Relaxed structures from a DFT study of these cases:
- MoCl5 adsorbed on a full inhibitor layer of 3-hexyne (bound by hexyne → C6H9* + ½ H2; 3.0 per nm²) on bare Pt(111)
- the reaction MoCl5 → MoCl4* + Cl* at a full inhibitor layer of 3-hexyne (bound by hexyne → C6H9* + ½ H2; 3.0 per nm²) on bare Pt(111)
- MoCl5 adsorbed on a full inhibitor layer of 3-hexyne (bound by hexyne → C6H9* + ½ H2; 3.0 per nm²), less one molecule per cell, on bare Pt(111)
- the reaction MoCl5 → MoCl4* + Cl* at a full inhibitor layer of 3-hexyne (bound by hexyne → C6H9* + ½ H2; 3.0 per nm²), less one molecule per cell, on bare Pt(111)

They can include metastable forms and reference structures, such as a clean host or a free molecule. Learned potentials proposed many of the starting structures, and made any amorphous part.

A slab (C30Cl5H45MoPt100, net moment 1.9 μB), relaxed in r2SCAN+rVV10 with the first 50 atoms held:
181
Lattice="13.878 0 0 -6.939 12.0187 0 0 0 27.5" pbc="T T F"
Pt 0 1.602 6
Pt 2.776 1.602 6
Pt 5.551 1.602 6
Pt 8.327 1.602 6
Pt 11.102 1.602 6
Pt -1.388 4.006 6
Pt 1.388 4.006 6
Pt 4.163 4.006 6
Pt 6.939 4.006 6
Pt 9.715 4.006 6
Pt -2.776 6.41 6
Pt 0 6.41 6
Pt 2.776 6.41 6
Pt 5.551 6.41 6
Pt 8.327 6.41 6
Pt -4.163 8.814 6
Pt -1.388 8.814 6
Pt 1.388 8.814 6
Pt 4.163 8.814 6
Pt 6.939 8.814 6
Pt -5.551 11.217 6
Pt -2.776 11.217 6
Pt 0 11.217 6
Pt 2.776 11.217 6
Pt 5.551 11.217 6
Pt 1.388 0.801 8.266
Pt 4.163 0.801 8.266
Pt 6.939 0.801 8.266
Pt 9.715 0.801 8.266
Pt 12.49 0.801 8.266
Pt 0 3.205 8.266
Pt 2.776 3.205 8.266
Pt 5.551 3.205 8.266
Pt 8.327 3.205 8.266
Pt 11.102 3.205 8.266
Pt -1.388 5.609 8.266
Pt 1.388 5.609 8.266
Pt 4.163 5.609 8.266
Pt 6.939 5.609 8.266
Pt 9.715 5.609 8.266
Pt -2.776 8.012 8.266
Pt 0 8.012 8.266
Pt 2.776 8.012 8.266
Pt 5.551 8.012 8.266
Pt 8.327 8.012 8.266
Pt -4.163 10.416 8.266
Pt -1.388 10.416 8.266
Pt 1.388 10.416 8.266
Pt 4.163 10.416 8.266
Pt 6.939 10.416 8.266
Pt 5.497 0.026 10.527
Pt 1.397 2.437 10.502
Pt 6.891 2.419 10.519
Pt 9.696 2.432 10.468
Pt -1.387 2.477 10.49
Pt 8.278 4.792 10.537
Pt 11.076 4.84 10.525
Pt -1.36 7.202 10.522
Pt 6.899 7.223 10.53
Pt 0.018 9.601 10.5
Pt 2.775 9.578 10.548
Pt 5.543 9.595 10.549
Pt 8.313 9.608 10.531
Pt -2.788 9.664 10.485
Pt 1.436 11.984 10.526
Pt 4.2 12.003 10.483
Pt 2.745 0.05 10.566
Pt 4.148 2.431 10.578
Pt 0.05 4.824 10.585
Pt 2.787 4.835 10.598
Pt 5.489 4.828 10.558
Pt -4.12 7.233 10.553
Pt 1.381 7.205 10.629
Pt 4.15 7.229 10.64
Pt 6.964 11.97 10.6
Pt -0.092 1.648 12.704
Pt 8.296 1.612 12.697
Pt 11.058 1.645 12.666
Pt 8.298 6.453 12.726
Pt -1.444 8.92 12.716
Pt -0.058 11.267 12.719
Pt -4.224 8.812 12.801
Pt 2.687 1.649 12.885
Pt 5.558 1.574 12.93
Pt -1.504 4.034 12.871
Pt 9.609 3.969 12.886
Pt 1.216 4.099 12.911
Pt 6.912 4.053 12.862
Pt -2.875 6.489 12.895
Pt 4.091 8.847 12.933
Pt 6.852 8.822 12.928
Pt -2.788 11.294 12.908
Pt 2.72 11.3 12.89
Pt 5.566 11.3 12.885
Pt 4.075 4.081 12.995
Pt -0.067 6.533 12.982
Pt 2.679 6.534 13.03
Pt 5.497 6.463 12.977
Pt 1.276 8.896 12.978
Pt -5.603 11.265 13.013
C -2.072 5.158 14.43
C -4.675 9.877 14.429
C 2.055 2.692 14.481
C 2.647 3.948 14.462
C 5.499 4.069 14.466
C 6.117 5.321 14.535
C -1.388 6.378 14.495
C 3.59 10.081 14.452
C 4.356 11.246 14.467
C -3.855 10.988 14.56
C 6.041 1.687 14.93
C 9.826 3.679 14.922
H 7.133 1.685 14.983
C 6.943 9.001 14.98
C 1.271 9.324 15.009
H 10.123 2.642 15.077
C 2.779 6.382 15.08
H 0.636 10.206 15.128
H -0.715 2.713 15.247
H 6.354 9.884 15.201
H 11.755 1.14 15.3
H 5.682 0.8 15.447
H 8.845 3.814 15.378
H 3.719 6.849 15.364
H 6.456 8.138 15.418
H -1.166 8.306 15.396
H 1.107 1.074 15.486
C 5.498 2.98 15.503
C 10.858 4.649 15.469
H 7.626 6.513 15.475
H 1.954 6.969 15.471
H 0.806 8.489 15.526
C 8.367 9.199 15.473
C 2.672 9.619 15.539
C 11.401 0.164 15.634
C 2.695 4.944 15.573
H 3.694 0.653 15.724
C 1.317 2.128 15.671
C 6.895 5.75 15.746
C -1.501 7.305 15.676
H 8.841 8.236 15.697
H 4.471 2.828 15.848
H 10.36 5.516 15.918
H -2.567 7.404 15.919
C -3.554 11.639 15.872
H 3.107 8.729 16.001
H -1.577 10.738 15.959
H 10.402 0.321 16.057
C 0.012 2.821 16.055
H 7.469 4.892 16.107
H 0.131 3.889 16.233
H 3.555 4.712 16.212
H 1.809 4.808 16.199
H 11.418 4.169 16.285
H 2.616 10.384 16.325
H 6.079 3.272 16.389
H -5.514 9.778 16.409
H 6.429 11.632 16.379
H 2.014 2.178 16.519
H -4.456 11.652 16.493
H 5.336 7.03 16.603
C -2.46 10.844 16.595
H 0.299 6.598 16.678
C 5.393 11.649 16.725
H -2.812 9.842 16.847
C 5.996 6.213 16.896
C -0.752 6.79 16.905
H -0.398 2.37 16.959
H 5.118 10.636 17.029
H 5.387 5.39 17.271
H -1.191 5.863 17.278
Cl 8.309 1.263 17.389
H -2.169 11.352 17.516
H 12.263 0.279 17.598
H 6.617 6.548 17.728
H -0.794 7.527 17.709
Cl 9.106 5.117 18.43
Cl 11.112 2.564 18.48
Mo 8.785 2.909 18.906
Cl 6.456 3.306 19.113
Cl 8.991 2.287 21.04

A slab (C30Cl5H45MoPt100, net moment 0.9 μB), relaxed in r2SCAN+rVV10 with the first 50 atoms held:
181
Lattice="13.878 0 0 -6.939 12.0187 0 0 0 27.5" pbc="T T F"
Pt 0 1.602 6
Pt 2.776 1.602 6
Pt 5.551 1.602 6
Pt 8.327 1.602 6
Pt 11.102 1.602 6
Pt -1.388 4.006 6
Pt 1.388 4.006 6
Pt 4.163 4.006 6
Pt 6.939 4.006 6
Pt 9.715 4.006 6
Pt -2.776 6.41 6
Pt 0 6.41 6
Pt 2.776 6.41 6
Pt 5.551 6.41 6
Pt 8.327 6.41 6
Pt -4.163 8.814 6
Pt -1.388 8.814 6
Pt 1.388 8.814 6
Pt 4.163 8.814 6
Pt 6.939 8.814 6
Pt -5.551 11.217 6
Pt -2.776 11.217 6
Pt 0 11.217 6
Pt 2.776 11.217 6
Pt 5.551 11.217 6
Pt 1.388 0.801 8.266
Pt 4.163 0.801 8.266
Pt 6.939 0.801 8.266
Pt 9.715 0.801 8.266
Pt 12.49 0.801 8.266
Pt 0 3.205 8.266
Pt 2.776 3.205 8.266
Pt 5.551 3.205 8.266
Pt 8.327 3.205 8.266
Pt 11.102 3.205 8.266
Pt -1.388 5.609 8.266
Pt 1.388 5.609 8.266
Pt 4.163 5.609 8.266
Pt 6.939 5.609 8.266
Pt 9.715 5.609 8.266
Pt -2.776 8.012 8.266
Pt 0 8.012 8.266
Pt 2.776 8.012 8.266
Pt 5.551 8.012 8.266
Pt 8.327 8.012 8.266
Pt -4.163 10.416 8.266
Pt -1.388 10.416 8.266
Pt 1.388 10.416 8.266
Pt 4.163 10.416 8.266
Pt 6.939 10.416 8.266
Pt 5.498 0.04 10.542
Pt 11.129 0.056 10.504
Pt 1.379 2.425 10.477
Pt 12.418 2.44 10.54
Pt 8.298 4.762 10.54
Pt -1.366 7.18 10.511
Pt 6.931 7.204 10.527
Pt -5.537 9.589 10.536
Pt 0.022 9.601 10.489
Pt 2.783 9.599 10.511
Pt 5.563 9.597 10.504
Pt -2.782 9.664 10.498
Pt -6.91 11.981 10.509
Pt 1.434 12.016 10.523
Pt 2.764 0.049 10.555
Pt 4.141 2.443 10.559
Pt 6.925 2.393 10.574
Pt 0.009 4.791 10.566
Pt 2.774 4.833 10.581
Pt 5.5 4.81 10.555
Pt 11.054 4.798 10.551
Pt -4.109 7.236 10.594
Pt 1.391 7.204 10.597
Pt 4.16 7.231 10.604
Pt 9.72 2.393 10.651
Pt -0.12 1.585 12.632
Pt -1.399 8.881 12.698
Pt -0.055 11.249 12.682
Pt 5.563 11.305 12.715
Pt 8.227 1.583 12.818
Pt 1.198 4.049 12.836
Pt 8.361 6.413 12.753
Pt 2.756 11.305 12.768
Pt 2.614 1.551 12.865
Pt 5.371 1.586 12.948
Pt -1.551 3.892 12.864
Pt 6.906 4.024 12.855
Pt -2.784 6.407 12.916
Pt 0.017 6.532 12.894
Pt 5.541 6.485 12.898
Pt -4.153 8.762 12.915
Pt 6.9 8.791 12.898
Pt 1.335 8.88 12.944
Pt 4.136 8.866 12.868
Pt -5.633 11.175 12.883
Pt -2.788 11.237 12.941
Pt 9.615 3.935 12.963
Pt 4.055 4.101 12.989
Pt 2.736 6.526 13.003
C 4.382 11.344 14.3
C 1.981 2.677 14.407
C 2.621 3.911 14.427
C 5.491 4.16 14.43
C -1.28 6.264 14.429
C -4.825 10.109 14.421
C 3.666 10.151 14.359
C -1.595 4.903 14.53
C 6.154 5.394 14.478
C -3.485 10.457 14.613
H 11.752 1.297 14.933
C 6.835 9.071 14.942
C 5.138 1.741 14.993
C 1.41 9.326 14.966
Cl 8.226 1.059 15.097
H 0.322 1.535 15.12
C 2.846 6.336 15.054
H 6.124 9.873 15.101
H 0.8 10.218 15.073
H 4.104 1.495 15.214
H -1.179 8.239 15.175
H 3.866 6.614 15.315
H -0.951 10.952 15.282
C 11.479 0.337 15.383
H 5.781 0.986 15.422
H 7.655 6.615 15.399
H 6.441 8.171 15.399
C 1.099 2.19 15.526
C 5.512 3.12 15.492
C 2.516 4.928 15.519
H 10.093 5.554 15.485
H 2.162 7.056 15.49
H 0.937 8.51 15.507
C 8.198 9.459 15.474
C 2.812 9.641 15.47
C -1.408 7.247 15.576
Pt 9.253 3.111 15.731
C 6.969 5.808 15.668
H 11.951 3.211 15.777
C -2.012 4.295 15.813
H 8.739 8.577 15.843
H 10.516 0.472 15.877
H 6.523 3.108 15.911
H 1.487 4.886 15.896
H 7.611 4.952 15.935
H -2.465 7.278 15.864
H 3.298 8.756 15.892
H 0.582 3.051 15.964
C -2.882 10.301 15.977
H 6.549 11.791 16.012
C 10.416 4.74 16.138
H 2.313 0.538 16.188
C -1.435 10.697 16.227
H 4.857 3.413 16.323
H -3.057 9.257 16.264
H -5.786 10.138 16.336
H 2.755 10.39 16.273
H 3.161 4.641 16.361
C 5.558 11.939 16.444
C 1.88 1.448 16.605
H -1.338 4.63 16.604
H 0.418 6.565 16.571
H -3.549 10.863 16.645
H 5.435 6.995 16.693
H -0.872 9.887 16.686
C -0.557 6.981 16.824
C 6.126 6.173 16.891
H 5.253 11.012 16.935
H -1.356 11.556 16.892
H 2.691 2.056 17.012
H 12.55 0.695 17.211
H 10.348 5.084 17.169
H 5.548 5.317 17.244
H 1.218 1.172 17.427
H -0.386 7.915 17.364
H -1.045 6.303 17.523
H 6.786 6.47 17.707
Mo 9.077 2.624 18.006
Cl 9.388 0.335 18.274
Cl 6.828 2.136 18.361
Cl 11.267 2.826 18.761
Cl 8.639 4.59 19.138

A slab (C24Cl5H36MoPt100, net moment 1.6 μB), relaxed in r2SCAN+rVV10 with the first 50 atoms held:
166
Lattice="13.878 0 0 -6.939 12.0187 0 0 0 25" pbc="T T F"
Pt 0 1.602 6
Pt 2.776 1.602 6
Pt 5.551 1.602 6
Pt 8.327 1.602 6
Pt 11.102 1.602 6
Pt -1.388 4.006 6
Pt 1.388 4.006 6
Pt 4.163 4.006 6
Pt 6.939 4.006 6
Pt 9.715 4.006 6
Pt -2.776 6.41 6
Pt 0 6.41 6
Pt 2.776 6.41 6
Pt 5.551 6.41 6
Pt 8.327 6.41 6
Pt -4.163 8.814 6
Pt -1.388 8.814 6
Pt 1.388 8.814 6
Pt 4.163 8.814 6
Pt 6.939 8.814 6
Pt -5.551 11.217 6
Pt -2.776 11.217 6
Pt 0 11.217 6
Pt 2.776 11.217 6
Pt 5.551 11.217 6
Pt 1.388 0.801 8.266
Pt 4.163 0.801 8.266
Pt 6.939 0.801 8.266
Pt 9.715 0.801 8.266
Pt 12.49 0.801 8.266
Pt 0 3.205 8.266
Pt 2.776 3.205 8.266
Pt 5.551 3.205 8.266
Pt 8.327 3.205 8.266
Pt 11.102 3.205 8.266
Pt -1.388 5.609 8.266
Pt 1.388 5.609 8.266
Pt 4.163 5.609 8.266
Pt 6.939 5.609 8.266
Pt 9.715 5.609 8.266
Pt -2.776 8.012 8.266
Pt 0 8.012 8.266
Pt 2.776 8.012 8.266
Pt 5.551 8.012 8.266
Pt 8.327 8.012 8.266
Pt -4.163 10.416 8.266
Pt -1.388 10.416 8.266
Pt 1.388 10.416 8.266
Pt 4.163 10.416 8.266
Pt 6.939 10.416 8.266
Pt 11.13 0.006 10.498
Pt 1.374 2.437 10.502
Pt 4.124 2.421 10.501
Pt 6.908 2.4 10.504
Pt 9.672 2.439 10.51
Pt -1.4 2.465 10.496
Pt 5.501 4.809 10.538
Pt 8.279 4.812 10.533
Pt 11.079 4.837 10.525
Pt 2.756 4.872 10.533
Pt -1.369 7.194 10.532
Pt 6.923 7.232 10.496
Pt -2.804 9.636 10.492
Pt 0.001 9.603 10.508
Pt 2.75 9.625 10.542
Pt 8.312 9.611 10.544
Pt -1.448 12.007 10.51
Pt 2.726 0.036 10.555
Pt 0.045 4.822 10.598
Pt -4.12 7.222 10.582
Pt 1.359 7.224 10.644
Pt 4.102 7.276 10.555
Pt 5.548 9.607 10.553
Pt 1.421 12.009 10.552
Pt 6.952 11.972 10.612
Pt -0.102 1.656 12.726
Pt 11.029 1.688 12.709
Pt 5.477 6.472 12.743
Pt -1.461 8.906 12.726
Pt -0.096 11.285 12.739
Pt 2.679 1.642 12.844
Pt 5.465 1.648 12.754
Pt 8.226 1.644 12.805
Pt -1.474 4.039 12.848
Pt 4.081 4.086 12.826
Pt 8.22 6.42 12.759
Pt -4.26 8.787 12.826
Pt 6.816 4.046 12.871
Pt 9.586 4.014 12.879
Pt 1.271 4.096 12.944
Pt -2.895 6.476 12.937
Pt 6.833 8.796 12.946
Pt 4.08 8.882 12.905
Pt -2.81 11.282 12.884
Pt 2.69 11.326 12.889
Pt 5.55 11.308 12.898
Pt -0.041 6.532 12.983
Pt 2.729 6.535 13.009
Pt 1.268 8.898 12.972
Pt -5.634 11.265 13.042
C 2.872 3.932 14.421
C -2.002 5.134 14.432
C -4.721 9.887 14.437
C 3.567 10.093 14.441
C 2.194 2.72 14.462
C -1.347 6.362 14.504
C -3.862 10.977 14.543
C 4.314 11.267 14.457
C 9.654 4.111 14.936
C 3.054 6.359 15.044
C 6.983 8.707 15.008
C 1.285 9.233 15.014
H 8.917 4.867 15.199
H 0.591 10.057 15.19
H 11.575 1.201 15.256
H -0.557 2.632 15.287
H 9.323 3.143 15.303
H 4.013 6.834 15.257
H 6.807 7.673 15.311
Cl 6.454 4.156 15.369
H -1.141 8.272 15.442
H 6.165 9.329 15.37
H 1.301 1.12 15.543
Cl 7.716 1.066 15.457
C 11.022 4.492 15.476
C 3.029 4.914 15.529
H 2.256 6.934 15.507
H 0.897 8.338 15.491
C 8.336 9.229 15.508
C 2.673 9.598 15.531
C 11.352 0.193 15.621
H 3.789 0.654 15.629
C 1.501 2.181 15.687
C -1.427 7.254 15.713
H 11.549 3.607 15.843
H -1.451 10.84 15.786
C -3.461 11.646 15.819
H 8.932 8.395 15.899
C 0.193 2.876 16.043
H 3.966 4.667 16.04
H -2.477 7.307 16.027
H 3.156 8.735 15.998
H 10.382 0.244 16.128
H 0.287 3.963 16.06
H 6.469 11.73 16.096
H 2.225 4.762 16.257
H -2.976 5.166 16.335
H -5.692 9.93 16.34
H 2.585 10.367 16.311
H 2.214 2.274 16.515
H 0.454 6.542 16.542
C -2.306 10.872 16.465
H -4.31 11.669 16.512
C 5.498 11.76 16.598
H -2.601 9.846 16.695
C -0.571 6.73 16.867
H -0.16 2.538 17.02
H 5.284 10.763 16.989
Mo 6.986 2.448 17.115
H -0.968 5.791 17.258
H 12.497 0.428 17.442
H -1.997 11.363 17.39
Cl 4.786 2.481 17.664
H -0.543 7.454 17.682
Cl 8.35 3.978 18.081
Cl 7.48 0.818 18.704

A slab (C24H36Pt100), relaxed in r2SCAN+rVV10 with the first 50 atoms held:
160
Lattice="13.878 0 0 -6.939 12.0187 0 0 0 25" pbc="T T F"
Pt 0 1.602 6
Pt 2.776 1.602 6
Pt 5.551 1.602 6
Pt 8.327 1.602 6
Pt 11.102 1.602 6
Pt -1.388 4.006 6
Pt 1.388 4.006 6
Pt 4.163 4.006 6
Pt 6.939 4.006 6
Pt 9.715 4.006 6
Pt -2.776 6.41 6
Pt 0 6.41 6
Pt 2.776 6.41 6
Pt 5.551 6.41 6
Pt 8.327 6.41 6
Pt -4.163 8.814 6
Pt -1.388 8.814 6
Pt 1.388 8.814 6
Pt 4.163 8.814 6
Pt 6.939 8.814 6
Pt -5.551 11.217 6
Pt -2.776 11.217 6
Pt 0 11.217 6
Pt 2.776 11.217 6
Pt 5.551 11.217 6
Pt 1.388 0.801 8.266
Pt 4.163 0.801 8.266
Pt 6.939 0.801 8.266
Pt 9.715 0.801 8.266
Pt 12.49 0.801 8.266
Pt 0 3.205 8.266
Pt 2.776 3.205 8.266
Pt 5.551 3.205 8.266
Pt 8.327 3.205 8.266
Pt 11.102 3.205 8.266
Pt -1.388 5.609 8.266
Pt 1.388 5.609 8.266
Pt 4.163 5.609 8.266
Pt 6.939 5.609 8.266
Pt 9.715 5.609 8.266
Pt -2.776 8.012 8.266
Pt 0 8.012 8.266
Pt 2.776 8.012 8.266
Pt 5.551 8.012 8.266
Pt 8.327 8.012 8.266
Pt -4.163 10.416 8.266
Pt -1.388 10.416 8.266
Pt 1.388 10.416 8.266
Pt 4.163 10.416 8.266
Pt 6.939 10.416 8.266
Pt 11.125 0.001 10.498
Pt 1.374 2.439 10.505
Pt 4.129 2.417 10.507
Pt 6.905 2.385 10.481
Pt 9.676 2.442 10.494
Pt -1.401 2.465 10.5
Pt 5.485 4.824 10.509
Pt 8.298 4.824 10.505
Pt 11.082 4.837 10.534
Pt 2.751 4.868 10.544
Pt -1.372 7.194 10.536
Pt 6.919 7.232 10.5
Pt -2.808 9.64 10.493
Pt -0.003 9.606 10.518
Pt 2.746 9.62 10.549
Pt 8.307 9.612 10.544
Pt -1.449 12.006 10.523
Pt 2.724 0.038 10.558
Pt 0.041 4.817 10.616
Pt -4.123 7.227 10.585
Pt 4.096 7.274 10.569
Pt 5.543 9.603 10.555
Pt 1.422 11.998 10.555
Pt 6.949 11.972 10.614
Pt 1.352 7.22 10.655
Pt -0.107 1.658 12.728
Pt 11.015 1.686 12.697
Pt -1.472 8.907 12.725
Pt 2.681 1.646 12.843
Pt 8.216 1.645 12.78
Pt 5.494 1.656 12.792
Pt 6.84 4.03 12.759
Pt 4.129 4.066 12.83
Pt 5.486 6.44 12.759
Pt 8.205 6.402 12.767
Pt -4.272 8.786 12.825
Pt -0.09 11.297 12.763
Pt -1.492 4.026 12.872
Pt 9.547 3.995 12.887
Pt -2.925 6.468 12.935
Pt 6.823 8.787 12.947
Pt 4.073 8.872 12.906
Pt -2.803 11.296 12.887
Pt 2.668 11.336 12.911
Pt 5.541 11.307 12.893
Pt 1.282 4.1 12.965
Pt -0.072 6.511 13.001
Pt 2.731 6.519 13.014
Pt 1.256 8.883 12.979
Pt -5.636 11.27 13.037
C 2.931 3.917 14.422
C -2.086 5.123 14.436
C -4.724 9.891 14.433
C 3.559 10.08 14.44
C 4.291 11.266 14.446
C 2.199 2.739 14.461
C -1.402 6.341 14.507
C -3.876 10.991 14.534
C 9.554 4.039 14.95
C 6.972 8.734 15.008
C 1.276 9.225 15.018
C 3.015 6.341 15.053
H 11.548 1.208 15.227
H 8.759 4.734 15.23
H 0.591 10.06 15.186
H -0.536 2.816 15.336
H 9.291 3.041 15.304
H 3.887 6.942 15.315
H 6.774 7.71 15.331
H -1.168 8.257 15.425
H 6.165 9.378 15.359
H 1.233 1.172 15.531
C 10.907 4.513 15.486
C 3.182 4.895 15.521
H 2.122 6.785 15.489
H 0.878 8.339 15.505
C 8.333 9.237 15.507
C 2.67 9.577 15.532
C 11.317 0.206 15.602
H 3.741 0.678 15.622
C 1.496 2.218 15.691
C -1.481 7.25 15.705
H -1.462 10.923 15.791
C -3.493 11.666 15.816
H 11.454 3.67 15.92
H 4.21 4.728 15.862
H 8.923 8.394 15.888
H -2.535 7.333 16
H 3.146 8.703 15.982
H 10.338 0.267 16.091
C 0.24 2.986 16.086
H 0.411 4.062 16.131
H 6.424 11.747 16.107
H 10.754 5.239 16.296
H -5.685 9.934 16.345
H 2.597 10.335 16.324
H 2.522 4.683 16.372
H 2.225 2.251 16.511
C -2.325 10.912 16.46
H -4.347 11.675 16.503
H 0.38 6.552 16.589
C 5.45 11.787 16.6
H -2.588 9.872 16.66
C -0.658 6.726 16.881
H 5.233 10.795 17.004
H -0.122 2.644 17.06
H -1.054 5.778 17.25
H 12.446 0.471 17.433
H -2.045 11.386 17.403
H -0.664 7.444 17.704

A slab (C24Cl5H36MoPt100, net moment 0.9 μB), relaxed in r2SCAN+rVV10 with the first 50 atoms held:
166
Lattice="13.878 0 0 -6.939 12.0187 0 0 0 25" pbc="T T F"
Pt 0 1.602 6
Pt 2.776 1.602 6
Pt 5.551 1.602 6
Pt 8.327 1.602 6
Pt 11.102 1.602 6
Pt -1.388 4.006 6
Pt 1.388 4.006 6
Pt 4.163 4.006 6
Pt 6.939 4.006 6
Pt 9.715 4.006 6
Pt -2.776 6.41 6
Pt 0 6.41 6
Pt 2.776 6.41 6
Pt 5.551 6.41 6
Pt 8.327 6.41 6
Pt -4.163 8.814 6
Pt -1.388 8.814 6
Pt 1.388 8.814 6
Pt 4.163 8.814 6
Pt 6.939 8.814 6
Pt -5.551 11.217 6
Pt -2.776 11.217 6
Pt 0 11.217 6
Pt 2.776 11.217 6
Pt 5.551 11.217 6
Pt 1.388 0.801 8.266
Pt 4.163 0.801 8.266
Pt 6.939 0.801 8.266
Pt 9.715 0.801 8.266
Pt 12.49 0.801 8.266
Pt 0 3.205 8.266
Pt 2.776 3.205 8.266
Pt 5.551 3.205 8.266
Pt 8.327 3.205 8.266
Pt 11.102 3.205 8.266
Pt -1.388 5.609 8.266
Pt 1.388 5.609 8.266
Pt 4.163 5.609 8.266
Pt 6.939 5.609 8.266
Pt 9.715 5.609 8.266
Pt -2.776 8.012 8.266
Pt 0 8.012 8.266
Pt 2.776 8.012 8.266
Pt 5.551 8.012 8.266
Pt 8.327 8.012 8.266
Pt -4.163 10.416 8.266
Pt -1.388 10.416 8.266
Pt 1.388 10.416 8.266
Pt 4.163 10.416 8.266
Pt 6.939 10.416 8.266
Pt 11.111 0.017 10.481
Pt 1.388 2.42 10.5
Pt 4.149 2.393 10.524
Pt 9.649 2.443 10.527
Pt -1.402 2.461 10.495
Pt 2.775 4.844 10.526
Pt 8.246 4.792 10.513
Pt 11.075 4.816 10.511
Pt -4.117 7.21 10.537
Pt -1.359 7.207 10.499
Pt 6.891 7.225 10.486
Pt 0.003 9.647 10.533
Pt 2.753 9.611 10.528
Pt 5.524 9.602 10.524
Pt 8.301 9.605 10.523
Pt -2.797 9.654 10.488
Pt 2.736 0.025 10.566
Pt 5.494 0.004 10.576
Pt 8.332 0.005 10.567
Pt 6.895 2.402 10.608
Pt 0.05 4.812 10.583
Pt 5.521 4.784 10.584
Pt 1.366 7.222 10.603
Pt 4.128 7.234 10.613
Pt 6.952 11.971 10.594
Pt -0.107 1.624 12.716
Pt 11.028 1.681 12.705
Pt 8.232 6.435 12.659
Pt -1.472 8.894 12.72
Pt -1.467 4.01 12.84
Pt 4.06 4.022 12.813
Pt 5.4 6.457 12.811
Pt -4.258 8.76 12.763
Pt 2.699 11.293 12.836
Pt 5.523 11.279 12.834
Pt 2.652 1.589 12.862
Pt 5.434 1.594 12.933
Pt 8.242 1.621 12.882
Pt 1.262 4.059 12.921
Pt 9.577 4.079 12.861
Pt -2.832 6.476 12.854
Pt -0.043 6.523 12.923
Pt 6.782 8.795 12.888
Pt 1.28 8.877 12.939
Pt 4.032 8.862 12.925
Pt -0.125 11.247 12.858
Pt 2.677 6.492 13
Pt -5.658 11.212 13.032
Pt -2.876 11.242 12.965
Pt 6.82 3.903 13.16
C 2.868 3.869 14.418
C -1.936 5.113 14.423
C -4.777 9.72 14.414
C 3.578 10.153 14.449
C 2.131 2.694 14.455
C -1.319 6.356 14.479
C 4.546 11.141 14.536
C -3.986 10.841 14.595
C 9.6 4.623 14.863
Cl 6.367 5.638 14.879
H 9.242 5.654 14.938
C 2.644 6.241 15.047
C 6.823 8.886 14.952
C 1.344 9.06 14.989
Mo 6.819 2.089 15.178
H 6.28 9.786 15.22
H 1.588 6.345 15.288
H 0.47 9.636 15.269
H 1.044 1.164 15.447
Cl 9.147 1.486 15.356
H -0.573 2.983 15.353
H 8.914 3.983 15.395
C 10.999 4.524 15.423
H 6.309 8.022 15.367
H 1.226 8.061 15.383
H -1.152 8.292 15.365
C 8.257 9.003 15.43
Cl -0.373 11.792 15.406
H 11.713 1.005 15.473
C 3.11 4.873 15.489
H 3.226 7.044 15.5
C 2.61 9.728 15.517
H 11.249 3.476 15.598
H 8.692 8.009 15.583
H 6.123 11.959 15.618
C 1.393 2.176 15.66
H 4.18 4.88 15.696
C -1.469 7.289 15.656
C 5.028 11.98 15.687
H 3.709 0.343 15.887
H -2.542 7.369 15.874
C -3.761 11.419 15.952
C 0.208 3.022 16.112
H 2.326 10.622 16.08
Cl 4.754 2.321 16.244
H 3.131 9.06 16.214
H 0.477 4.071 16.251
H 2.615 4.57 16.422
H -2.824 5.045 16.388
H 8.285 9.526 16.395
H -2.096 10.083 16.361
H -4.738 11.625 16.405
H 2.133 2.104 16.465
H 0.344 6.796 16.774
C -0.735 6.843 16.921
C -2.996 10.443 16.855
H -0.192 2.638 17.054
Cl 7.421 3.396 17.06
H -3.6 9.577 17.129
C 4.603 11.596 17.101
H -1.065 5.859 17.255
H 4.79 10.54 17.303
H 3.552 11.808 17.287
H -0.928 7.556 17.725
H 12.127 0.161 17.815
H -2.693 10.957 17.769
